Relaxed structures from a DFT study of Y on Si's site in Si (Fd-3m)

They can include metastable forms and reference structures, such as a clean host or a free molecule. Learned potentials proposed many of the starting structures, and made any amorphous part.

A periodic cell (Si255Y, charge +1), relaxed in r2SCAN:
256
Lattice="-10.8885 10.8885 10.8885 10.8885 -10.8885 10.8885 10.8885 10.8885 -10.8885" pbc="T T T"
Si 9.552 9.532 -9.522
Si 8.18 10.888 -8.166
Si 10.917 8.193 -8.141
Si 9.541 6.813 -6.81
Si 14.938 6.79 -6.786
Si 6.816 9.528 -6.806
Si 5.447 5.447 -5.445
Si 10.886 5.446 -5.44
Si 8.176 8.167 -5.445
Si 13.567 8.161 -5.438
Si 5.45 10.885 -5.447
Si 9.524 4.083 -4.082
Si 14.967 4.076 -4.077
Si 6.808 6.808 -4.086
Si 12.251 6.785 -4.062
Si 4.085 9.528 -4.086
Si 9.541 9.532 -4.091
Si 6.815 12.244 -4.089
Si 10.88 2.724 -2.716
Si 16.335 2.72 -2.719
Si 8.163 5.445 -2.722
Si 13.609 5.43 -2.708
Si 5.447 8.168 -2.724
Si 10.886 8.162 -2.723
Si 8.173 10.884 -2.727
Si 5.446 13.599 -2.731
Si 4.05 1.379 -1.376
Si 9.516 1.36 -1.356
Si 14.974 1.36 -1.357
Si 6.788 4.089 -1.366
Si 12.248 4.073 -1.351
Si 4.078 6.812 -1.367
Si 9.524 6.804 -1.361
Si 14.967 6.799 -1.354
Si 6.807 9.529 -1.365
Si 12.242 9.52 -1.355
Si 4.083 12.244 -1.366
Si 9.518 12.246 -1.353
Si 6.804 14.961 -1.367
Si 4.077 17.623 -1.431
Si 2.605 18.926 -0.128
Si 0.028 0.025 0.027
Si 10.886 0.006 0
Si 16.338 0.003 0.004
Si 2.678 2.727 -0.005
Si 8.14 2.726 -0.003
Si 13.612 2.717 0.005
Si 10.88 5.438 -0.002
Si 5.438 5.452 0
Si 2.716 8.169 -0.005
Si 8.166 8.169 -0.003
Si 13.604 8.16 0.004
Si 0.003 10.886 0.006
Si 5.444 10.886 -0.004
Si 2.721 13.602 -0.005
Si 8.158 13.605 0.005
Si 5.433 16.315 -0.008
Si 4.05 4.099 1.343
Si 14.978 -1.353 1.369
Si 1.441 1.317 1.405
Si 6.795 1.341 1.381
Si 12.25 1.359 1.363
Si 17.704 1.36 1.363
Si -1.348 4.075 1.367
Si 9.516 4.078 1.362
Si 14.974 4.08 1.362
Si 1.354 6.811 1.355
Si 6.8 6.814 1.358
Si 12.242 6.798 1.363
Si -1.364 9.528 1.362
Si 4.078 9.529 1.355
Si 9.525 9.528 1.362
Si 1.362 12.248 1.364
Si 6.799 12.245 1.364
Si 4.079 14.958 1.361
Si 1.325 17.663 1.38
Si 10.886 -2.723 2.728
Si 16.338 -2.719 2.726
Y 3.606 0 2.722
Si 8.181 0 2.723
Si 13.61 0 2.722
Si 0.028 2.695 2.698
Si 10.886 2.722 2.717
Si 16.338 2.719 2.719
Si 5.462 2.79 2.717
Si -2.716 5.439 2.718
Si 13.61 5.44 2.719
Si 2.716 5.461 2.726
Si 8.18 5.47 2.713
Si -0.002 8.169 2.723
Si 5.439 8.173 2.719
Si 10.891 8.172 2.72
Si -2.724 10.888 2.723
Si 2.724 10.888 2.723
Si 8.164 10.888 2.723
Si -0.002 13.608 2.722
Si 5.439 13.604 2.726
Si -2.716 16.338 2.727
Si 2.716 16.316 2.719
Si 1.441 -1.318 4.04
Si 9.516 -4.078 4.083
Si 14.974 -4.08 4.083
Si 12.25 -1.36 4.082
Si 6.794 -1.341 4.064
Si -1.336 1.356 4.079
Si 9.535 1.365 4.087
Si 14.978 1.353 4.076
Si -4.073 4.076 4.078
Si 1.325 4.114 4.065
Si 6.839 4.125 4.105
Si 12.248 4.08 4.079
Si -1.371 6.813 4.08
Si 4.079 6.818 4.084
Si 9.533 6.819 4.087
Si 14.972 6.8 4.078
Si 1.362 9.528 4.081
Si 6.799 9.531 4.081
Si -1.364 12.249 4.083
Si 4.078 12.247 4.09
Si 9.525 12.249 4.083
Si -4.081 14.976 4.082
Si 1.354 14.966 4.09
Si 6.8 14.962 4.087
Si 4.369 1.824 4.547
Si 10.88 -5.439 5.447
Si 8.14 -2.726 5.449
Si 13.612 -2.718 5.44
Si 0.028 -0.025 5.418
Si 10.886 -0.006 5.445
Si -2.71 2.713 5.436
Si 8.175 2.725 5.447
Si 13.605 2.703 5.426
Si 10.885 5.442 5.436
Si 16.334 5.434 5.433
Si -2.731 8.17 5.439
Si 8.158 8.171 5.44
Si 13.609 8.161 5.436
Si 0.003 10.891 5.439
Si 5.444 10.891 5.449
Si 10.886 10.888 5.442
Si -2.723 13.614 5.441
Si 8.166 13.607 5.448
Si 5.438 16.325 5.445
Si 5.462 -0.006 5.512
Si -0.016 5.462 5.451
Si 5.433 5.461 5.454
Si 2.721 8.175 5.45
Si 2.716 13.607 5.45
Si 2.605 2.851 5.573
Si 9.524 -6.805 6.806
Si 14.967 -6.799 6.799
Si 6.788 -4.089 6.811
Si 12.248 -4.073 6.796
Si 4.05 -1.38 6.821
Si 9.516 -1.361 6.801
Si 1.325 1.342 6.837
Si 6.839 1.382 6.848
Si 12.248 1.356 6.803
Si -1.366 4.082 6.805
Si 9.531 4.089 6.812
Si 14.978 4.051 6.774
Si -4.085 6.799 6.796
Si 1.357 6.816 6.81
Si 6.804 6.815 6.812
Si 12.246 6.801 6.794
Si -1.356 9.524 6.792
Si 4.083 9.532 6.811
Si 9.518 9.531 6.798
Si 1.354 12.248 6.813
Si 6.807 12.247 6.81
Si -4.088 12.253 6.796
Si 4.077 4.153 6.876
Si 13.595 5.391 8.113
Si -5.456 8.157 8.149
Si 10.872 8.16 8.149
Si -2.709 10.897 8.141
Si 10.887 -8.163 8.168
Si 8.163 -5.445 8.167
Si 13.609 -5.43 8.153
Si 5.438 -2.723 8.175
Si 10.88 -2.725 8.161
Si 2.716 0.004 8.183
Si 8.18 -0.009 8.193
Si 13.61 -0.004 8.163
Si -0.016 2.728 8.185
Si 5.433 2.731 8.184
Si 10.885 2.714 8.165
Si -2.728 5.443 8.165
Si 8.16 5.446 8.168
Si 2.707 5.498 8.22
Si -0.003 8.174 8.169
Si 5.446 8.178 8.177
Si 2.721 10.892 8.171
Si 8.173 10.893 8.172
Si -5.451 13.611 8.159
Si 9.541 -9.533 9.536
Si 6.808 -6.809 9.531
Si 12.251 -6.785 9.507
Si 9.524 -4.084 9.527
Si 6.8 -1.365 9.537
Si 12.242 -1.36 9.521
Si 4.079 1.361 9.541
Si 9.533 1.364 9.542
Si 1.357 4.087 9.539
Si 6.804 4.089 9.538
Si 12.246 4.072 9.524
Si -1.358 6.799 9.522
Si 9.523 6.806 9.529
Si -4.049 9.506 9.486
Si 1.359 9.532 9.53
Si 6.815 9.533 9.534
Si 12.214 9.546 9.497
Si 4.09 6.837 9.56
Si -5.426 10.894 10.821
Si 8.176 -8.168 10.89
Si 5.447 -5.447 10.89
Si 10.886 -5.446 10.885
Si 8.166 -2.725 10.892
Si -0.002 0.001 10.891
Si 5.439 -0.004 10.896
Si 2.72 2.728 10.897
Si 8.158 2.718 10.894
Si -0.003 5.446 10.897
Si 10.872 5.426 10.882
Si 5.446 5.454 10.9
Si -2.713 8.164 10.886
Si 2.717 8.185 10.908
Si 8.178 8.175 10.897
Si -6.519 9.064 11.787
Si -1.356 4.069 12.247
Si -4.049 6.763 12.229
Si -1.354 9.523 12.246
Si 6.807 -4.088 12.252
Si 4.078 -1.368 12.252
Si 1.362 1.358 12.251
Si 6.799 1.358 12.254
Si 4.083 4.089 12.255
Si 9.517 4.075 12.253
Si 1.359 6.808 12.255
Si 6.815 6.812 12.255
Si 5.444 -2.726 13.609
Si 2.724 0 13.611
Si 0.003 2.717 13.614
Si 5.444 2.726 13.613
Si -2.709 5.418 13.62
Si 2.721 5.448 13.615
Si -5.427 8.099 13.617
Si 1.362 -1.359 14.971
Si 6.799 -1.359 14.968
Si 4.078 1.368 14.97
Si 1.354 4.09 14.971
Si 5.439 0.003 16.326
Si 2.716 2.728 16.33
Si 4.079 -1.362 17.681
Si 1.354 1.368 17.689
Si 2.716 -0.004 19.039

A periodic cell (Si255Y, charge -1), relaxed in r2SCAN:
256
Lattice="-10.8885 10.8885 10.8885 10.8885 -10.8885 10.8885 10.8885 10.8885 -10.8885" pbc="T T T"
Si 9.538 9.532 -9.523
Si 8.17 10.89 -8.165
Si 10.862 8.158 -8.124
Si 14.941 6.805 -6.778
Si 6.807 9.529 -6.805
Si 12.22 9.506 -6.776
Si 5.444 5.445 -5.446
Si 10.883 5.446 -5.439
Si 8.163 8.165 -5.44
Si 13.568 8.158 -5.418
Si 5.446 10.889 -5.444
Si 10.886 10.882 -5.442
Si 4.084 4.085 -4.084
Si 9.525 4.081 -4.082
Si 14.972 4.082 -4.081
Si 6.802 6.806 -4.08
Si 12.249 6.784 -4.055
Si 4.084 9.529 -4.083
Si 9.523 9.534 -4.079
Si 6.807 12.251 -4.082
Si 5.445 2.722 -2.721
Si 10.889 2.723 -2.718
Si 16.332 2.721 -2.722
Si 8.164 5.443 -2.72
Si 13.611 5.43 -2.706
Si 5.442 8.167 -2.719
Si 10.884 8.165 -2.72
Si 2.722 10.889 -2.722
Si 8.162 10.886 -2.718
Si 5.445 13.61 -2.724
Si 4.052 1.389 -1.361
Si 14.971 1.36 -1.36
Si 6.801 4.085 -1.357
Si 12.252 4.074 -1.351
Si 4.082 6.805 -1.359
Si 9.524 6.806 -1.358
Si 1.362 9.528 -1.36
Si 6.802 9.529 -1.358
Si 4.082 12.251 -1.362
Si 6.799 14.974 -1.356
Si 4.066 17.677 -1.378
Si 10.887 0.002 -0.001
Si 16.334 0.001 0.001
Si 5.479 0.059 -0.035
Si 2.679 2.749 -0.008
Si 8.165 2.722 -0.001
Si 13.611 2.716 0.007
Si 5.436 5.44 0.008
Si 10.889 5.445 0
Si 2.721 8.165 0.001
Si 8.162 8.167 0.002
Si 0.006 10.888 0.007
Si 5.443 10.89 0.001
Si 2.72 13.612 -0.001
Si 0 16.333 -0.001
Si 2.662 19.019 -0.036
Si 1.33 1.392 1.34
Si 6.805 1.389 1.392
Si 12.248 1.358 1.364
Si 17.696 1.362 1.362
Si -1.366 4.088 1.367
Si 4.078 4.073 1.366
Si 9.528 4.085 1.36
Si 14.972 4.083 1.362
Si 1.36 6.804 1.362
Si 6.803 6.805 1.361
Si 12.25 6.807 1.361
Si -1.361 9.527 1.362
Si 4.085 9.527 1.359
Si 9.527 9.529 1.36
Si 1.364 12.251 1.364
Si 6.806 12.251 1.362
Si 4.086 14.968 1.358
Si 1.333 17.693 1.392
Y 3.199 -0.474 2.245
Si 10.887 -2.723 2.724
Si 16.334 -2.721 2.723
Si 8.17 0 2.721
Si 13.61 -0.005 2.717
Si -0.004 2.726 2.715
Si 10.887 2.722 2.723
Si 16.334 2.722 2.723
Si 2.72 5.441 2.723
Si 13.61 5.444 2.722
Si 8.181 5.461 2.722
Si 0 8.165 2.723
Si 5.443 8.165 2.723
Si 10.894 8.174 2.721
Si -2.722 10.889 2.722
Si 2.727 10.889 2.717
Si 8.166 10.889 2.722
Si 0 13.612 2.723
Si 5.445 13.612 2.724
Si 2.722 16.329 2.722
Si 5.48 -2.758 2.781
Si 5.452 2.749 2.765
Si 14.971 -4.082 4.082
Si 12.248 -1.358 4.08
Si 6.805 -1.33 4.11
Si -1.355 1.362 4.084
Si 4.104 1.392 4.114
Si 9.525 1.365 4.087
Si 14.972 1.353 4.075
Si -4.081 4.084 4.084
Si 1.36 4.077 4.084
Si 6.827 4.112 4.084
Si 12.248 4.083 4.083
Si -1.362 6.804 4.084
Si 4.082 6.804 4.084
Si 9.536 6.816 4.08
Si -4.083 9.528 4.085
Si 1.369 9.527 4.075
Si 6.804 9.528 4.082
Si -1.361 12.251 4.083
Si 4.08 12.251 4.08
Si 1.357 14.974 4.087
Si -1.39 17.672 4.084
Si 5.445 -5.444 5.444
Si 10.889 -5.44 5.445
Si 8.165 -2.723 5.444
Si 13.611 -2.715 5.438
Si 10.887 0.001 5.444
Si -2.719 2.721 5.443
Si 2.728 2.726 5.448
Si 8.165 2.727 5.449
Si 13.611 2.709 5.431
Si -5.444 5.443 5.444
Si 0.001 5.441 5.443
Si 5.445 5.447 5.449
Si 10.887 5.448 5.443
Si -2.721 8.166 5.444
Si 2.721 8.165 5.444
Si 8.166 8.167 5.443
Si 13.609 8.165 5.445
Si -5.443 10.89 5.445
Si 0.012 10.888 5.432
Si 5.437 10.888 5.438
Si -2.726 13.612 5.443
Si 2.721 13.612 5.444
Si 8.163 13.609 5.445
Si 5.452 0.042 5.47
Si 9.525 -6.803 6.803
Si 6.801 -4.079 6.806
Si 12.252 -4.073 6.796
Si 4.078 -1.356 6.794
Si 9.528 -1.362 6.807
Si 1.36 1.362 6.799
Si 6.826 1.362 6.833
Si 12.248 1.361 6.805
Si -1.364 4.086 6.808
Si 4.077 4.088 6.81
Si 9.529 4.085 6.807
Si 14.973 4.063 6.785
Si -4.089 6.811 6.807
Si 1.36 6.804 6.806
Si 6.804 6.808 6.808
Si 12.249 6.801 6.805
Si -6.803 9.525 6.801
Si -1.341 9.527 6.785
Si 4.082 9.527 6.805
Si 9.525 9.527 6.804
Si -4.079 12.249 6.805
Si 6.795 12.247 6.796
Si 1.361 12.251 6.805
Si 13.611 5.414 8.136
Si -2.692 10.888 8.136
Si 10.883 -8.161 8.168
Si 8.164 -5.442 8.165
Si 13.611 -5.428 8.151
Si 5.436 -2.714 8.162
Si 10.889 -2.722 8.166
Si 2.721 0.001 8.162
Si 8.181 0 8.182
Si 0.001 2.721 8.163
Si 5.445 2.727 8.169
Si 10.887 2.721 8.17
Si -2.726 5.448 8.17
Si 2.725 5.449 8.171
Si 8.167 5.447 8.169
Si -5.45 8.172 8.172
Si 0 8.166 8.165
Si 5.444 8.169 8.17
Si 10.888 8.166 8.167
Si 2.722 10.889 8.166
Si 8.15 10.888 8.152
Si 6.802 -6.802 9.528
Si 12.249 -6.777 9.506
Si 4.083 -4.081 9.527
Si 9.524 -4.08 9.528
Si 1.36 -1.36 9.525
Si 6.803 -1.361 9.527
Si -1.362 1.362 9.525
Si 4.082 1.362 9.525
Si 9.536 1.358 9.537
Si 1.36 4.084 9.525
Si 6.804 4.086 9.53
Si 12.249 4.082 9.523
Si -1.364 6.811 9.533
Si 4.081 6.809 9.531
Si 9.526 6.809 9.532
Si -4.067 9.544 9.511
Si 1.359 9.528 9.527
Si 6.806 9.528 9.529
Si -1.361 12.249 9.523
Si 9.499 12.25 9.506
Si 10.862 -10.846 10.881
Si 8.163 -8.162 10.887
Si 5.442 -5.44 10.889
Si 10.884 -5.441 10.887
Si 2.721 -2.721 10.887
Si 8.162 -2.72 10.889
Si 0 0.001 10.887
Si 5.443 0.001 10.887
Si -2.721 2.722 10.888
Si 2.721 2.722 10.887
Si 8.166 2.721 10.889
Si 0 5.443 10.888
Si 5.444 5.448 10.891
Si -5.45 5.45 10.894
Si -2.728 8.172 10.894
Si 2.72 8.168 10.89
Si 8.17 8.174 10.896
Si -6.019 8.74 11.463
Si 4.085 -1.363 12.249
Si 1.369 1.353 12.249
Si 6.804 1.36 12.249
Si -1.341 4.063 12.248
Si 4.082 4.083 12.249
Si 9.525 4.082 12.249
Si 1.359 6.805 12.25
Si 6.806 6.807 12.25
Si -1.357 9.525 12.247
Si 4.084 9.526 12.248
Si 6.801 -4.079 12.251
Si -4.067 6.789 12.266
Si 8.161 -5.439 13.608
Si 5.443 -2.721 13.612
Si 2.727 -0.005 13.611
Si 0.013 2.709 13.61
Si 5.437 2.716 13.61
Si -2.692 5.414 13.61
Si 2.722 5.444 13.611
Si 8.15 5.43 13.61
Si 4.082 -4.084 14.973
Si 1.364 -1.358 14.973
Si -1.361 1.361 14.972
Si 4.08 1.358 14.973
Si -4.079 4.082 14.971
Si 1.361 4.083 14.972
Si 6.795 4.074 14.969
Si -1.361 6.801 14.971
Si 0 0.001 16.334
Si 2.721 2.722 16.334
Si 1.357 1.365 17.696
Si 2.722 0 19.051
Si 1.334 -1.33 20.416

A periodic cell (Si255Y, net moment 1 μB), relaxed in HSEsol:
256
Lattice="-10.831 10.831 10.831 10.831 -10.831 10.831 10.831 10.831 -10.831" pbc="T T T"
Si 9.496 9.478 -9.476
Si 10.831 8.132 -8.089
Si 8.136 10.83 -8.124
Si 6.778 9.478 -6.771
Si 14.854 6.759 -6.744
Si 5.418 5.417 -5.417
Si 10.826 5.417 -5.411
Si 8.129 8.125 -5.413
Si 13.489 8.126 -5.408
Si 5.42 10.829 -5.418
Si 9.473 4.06 -4.06
Si 14.891 4.057 -4.058
Si 6.77 6.772 -4.062
Si 4.064 9.477 -4.064
Si 9.497 9.485 -4.077
Si 6.779 12.181 -4.067
Si 12.186 6.75 -4.042
Si 10.825 2.709 -2.702
Si 16.249 2.706 -2.706
Si 8.12 5.415 -2.707
Si 13.539 5.402 -2.695
Si 5.415 8.123 -2.707
Si 10.829 8.121 -2.71
Si 8.133 10.825 -2.717
Si 5.418 13.53 -2.715
Si 4.023 1.379 -1.364
Si 14.894 1.353 -1.352
Si 6.755 4.067 -1.354
Si 4.058 6.772 -1.355
Si 9.474 6.77 -1.354
Si 14.889 6.768 -1.351
Si 6.774 9.478 -1.361
Si 12.181 9.476 -1.354
Si 4.062 12.181 -1.359
Si 6.762 14.89 -1.356
Si 4.028 17.557 -1.397
Si 9.467 1.355 -1.349
Si 12.185 4.053 -1.345
Si 9.467 12.185 -1.349
Si 2.608 18.888 -0.066
Si 0 0.034 0.009
Si 10.828 0.004 -0.001
Si 16.251 0.002 0.002
Si 2.658 2.715 0.003
Si 8.101 2.71 0.002
Si 13.539 2.702 0.005
Si 5.403 5.415 0.006
Si 10.826 5.411 -0.002
Si 2.702 8.123 -0.002
Si 8.12 8.123 -0.001
Si 13.533 8.121 0
Si 0.004 10.829 0.006
Si 5.418 10.828 -0.006
Si 10.828 10.831 -0.001
Si 2.706 13.533 -0.006
Si 8.114 13.536 0.003
Si 5.398 16.243 -0.006
Si 4.042 4.057 1.349
Si 4.062 9.476 1.347
Si 14.897 -1.346 1.362
Si 1.408 1.299 1.379
Si 6.757 1.362 1.393
Si 12.184 1.352 1.356
Si 17.609 1.352 1.355
Si -1.334 4.046 1.362
Si 9.469 4.06 1.355
Si 14.894 4.059 1.354
Si 1.35 6.769 1.353
Si 6.765 6.771 1.352
Si 12.18 6.765 1.354
Si 9.475 9.477 1.353
Si 1.356 12.183 1.356
Si 6.764 12.181 1.356
Si 4.058 14.882 1.352
Si 1.319 17.582 1.385
Y 3.498 -0.268 2.439
Si 10.828 -2.709 2.712
Si 16.251 -2.706 2.71
Si 8.133 0.001 2.709
Si 13.538 0.001 2.709
Si 0.035 2.676 2.69
Si 5.403 2.746 2.747
Si 10.828 2.708 2.704
Si 16.251 2.705 2.706
Si -2.698 5.406 2.702
Si 2.702 5.418 2.712
Si 8.134 5.435 2.706
Si 13.538 5.412 2.705
Si -0.003 8.122 2.708
Si 5.412 8.124 2.706
Si 10.835 8.129 2.706
Si 2.713 10.829 2.703
Si 8.122 10.829 2.708
Si -0.001 13.538 2.707
Si 5.412 13.534 2.71
Si 2.704 16.233 2.706
Si 1.408 -1.329 4.007
Si 9.467 -4.057 4.063
Si 14.894 -4.06 4.061
Si 12.184 -1.352 4.06
Si 6.757 -1.315 4.07
Si -1.332 1.349 4.057
Si 14.897 1.347 4.055
Si 9.479 1.359 4.067
Si -4.052 4.056 4.058
Si 1.33 4.076 4.058
Si 6.792 4.088 4.064
Si 12.182 4.06 4.058
Si -1.364 6.774 4.062
Si 4.059 6.772 4.062
Si 9.482 6.782 4.061
Si 14.893 6.764 4.058
Si 1.36 9.475 4.054
Si 6.765 9.478 4.06
Si -1.355 12.184 4.06
Si 4.056 12.183 4.064
Si 9.476 12.183 4.061
Si 1.347 14.889 4.069
Si 6.767 14.885 4.063
Si -1.363 17.593 4.06
Si 4.095 1.578 4.286
Si 10.825 -5.41 5.417
Si 8.101 -2.706 5.418
Si 13.539 -2.703 5.41
Si 0.035 -0.018 5.384
Si 10.828 -0.004 5.416
Si -2.696 2.7 5.408
Si 8.121 2.71 5.418
Si 13.534 2.691 5.399
Si -0.013 5.427 5.418
Si 5.411 5.421 5.419
Si 10.825 5.414 5.409
Si 16.249 5.408 5.407
Si -2.717 8.126 5.413
Si 2.706 8.125 5.418
Si 8.119 8.126 5.414
Si 13.537 8.117 5.41
Si 0.01 10.832 5.403
Si 5.411 10.83 5.414
Si 10.83 10.83 5.415
Si -2.71 13.54 5.412
Si 2.703 13.536 5.42
Si 8.121 13.535 5.417
Si 5.413 16.243 5.415
Si 5.403 0.039 5.454
Si 2.642 2.82 5.528
Si 14.899 4.033 6.741
Si -1.338 9.472 6.748
Si 9.473 -6.768 6.768
Si 14.891 -6.766 6.765
Si 6.755 -4.062 6.775
Si 12.185 -4.053 6.761
Si 4.042 -1.359 6.765
Si 9.469 -1.353 6.768
Si 1.33 1.35 6.784
Si 6.792 1.356 6.796
Si 12.182 1.35 6.768
Si -1.359 4.062 6.77
Si 4.058 4.121 6.829
Si 9.475 4.063 6.771
Si -4.069 6.767 6.767
Si 1.352 6.773 6.773
Si 6.767 6.773 6.771
Si 12.181 6.763 6.76
Si 4.06 9.478 6.771
Si 9.472 9.477 6.766
Si -4.064 12.186 6.762
Si 1.348 12.183 6.775
Si 6.765 12.181 6.767
Si 10.826 -8.119 8.125
Si 8.12 -5.415 8.123
Si 13.539 -5.403 8.11
Si 5.403 -2.702 8.123
Si 10.826 -2.71 8.119
Si 2.702 0.004 8.126
Si 8.134 -0.002 8.143
Si 13.538 -0.003 8.12
Si -0.013 2.71 8.135
Si 5.411 2.711 8.129
Si 10.825 2.701 8.122
Si -2.714 5.415 8.123
Si 8.12 5.416 8.124
Si 13.526 5.367 8.075
Si -5.433 8.117 8.12
Si -0.001 8.126 8.123
Si 5.416 8.129 8.129
Si 10.825 8.118 8.115
Si -2.679 10.838 8.086
Si 2.707 10.832 8.125
Si 8.119 10.832 8.119
Si -5.418 13.538 8.12
Si 2.704 5.459 8.167
Si -4.028 9.472 9.432
Si 6.77 -6.77 9.48
Si 12.186 -6.75 9.458
Si 9.474 -4.062 9.478
Si 6.765 -1.356 9.479
Si 12.18 -1.354 9.473
Si 4.059 1.354 9.48
Si 9.482 1.353 9.49
Si 1.352 4.065 9.481
Si 6.767 4.063 9.481
Si 12.181 4.052 9.471
Si -1.355 6.768 9.476
Si 4.063 6.798 9.506
Si 9.473 6.771 9.479
Si 1.351 9.48 9.479
Si 6.774 9.479 9.479
Si 12.15 9.508 9.459
Si 9.468 12.183 9.47
Si 8.129 -8.121 10.833
Si 5.415 -5.415 10.831
Si 10.829 -5.418 10.829
Si 8.12 -2.709 10.831
Si 5.412 -0.002 10.832
Si 2.706 2.71 10.833
Si 8.119 2.706 10.834
Si -0.001 5.415 10.834
Si 5.416 5.421 10.837
Si 10.825 5.407 10.826
Si -2.708 8.124 10.832
Si 2.704 8.142 10.85
Si 8.13 8.13 10.838
Si -5.368 10.874 10.76
Si -6.148 8.784 11.492
Si 6.774 -4.069 12.186
Si 4.062 -1.361 12.184
Si 9.475 -1.355 12.185
Si 1.36 1.346 12.183
Si 6.765 1.352 12.186
Si -1.338 4.04 12.18
Si 4.06 4.063 12.186
Si 9.472 4.058 12.185
Si -4.028 6.724 12.18
Si 1.351 6.771 12.188
Si 6.774 6.771 12.187
Si -1.35 9.475 12.183
Si 5.418 -2.714 13.536
Si 2.713 -0.005 13.537
Si 8.122 0 13.537
Si 0.01 2.695 13.54
Si 5.411 2.706 13.538
Si -2.679 5.378 13.546
Si 2.707 5.417 13.54
Si 8.119 5.411 13.54
Si -5.368 8.052 13.582
Si 1.356 -1.352 14.891
Si 6.764 -1.352 14.889
Si 4.056 1.356 14.891
Si 1.348 4.067 14.891
Si 6.765 4.059 14.889
Si 5.412 0.002 16.242
Si 2.703 2.712 16.244
Si 4.058 -1.356 17.59
Si 1.347 1.361 17.597
Si 2.704 -0.002 18.941
